Relaxed crystal structures

LuNiSi2 (Cmcm), relaxed in PBE:
{"group": "Cmcm", "cell": {"a": 3.883, "b": 16.586, "c": 3.907}, "sites": [["Lu", "4c", 0, 0.1043, 0.25], ["Ni", "4c", 0, 0.3253, 0.25], ["Si", "4c", 0, 0.4602, 0.25], ["Si", "4c", 0, 0.7494, 0.25]]}

Lu2Pt3Si5 (Ibam), relaxed in r2SCAN:
{"group": "Ibam", "cell": {"a": 10.007, "b": 11.132, "c": 5.96}, "sites": [["Lu", "8j", 0.2724, 0.3705, 0], ["Pt", "8j", 0.1171, 0.1373, 0], ["Pt", "4b", 0.5, 0, 0.25], ["Si", "8j", 0.3495, 0.1131, 0], ["Si", "8g", 0, 0.2705, 0.25], ["Si", "4a", 0, 0, 0.25]]}

YPtSi2 (Immm), relaxed in PBE:
{"group": "Immm", "cell": {"a": 4.246, "b": 8.501, "c": 16.088}, "sites": [["Y", "4i", 0, 0, 0.2992], ["Y", "4h", 0, 0.2434, 0.5], ["Pt", "8l", 0, 0.2469, 0.1487], ["Si", "4i", 0, 0, 0.0723], ["Si", "4j", 0.5, 0, 0.4277], ["Si", "8l", 0, 0.3521, 0.2992]]}
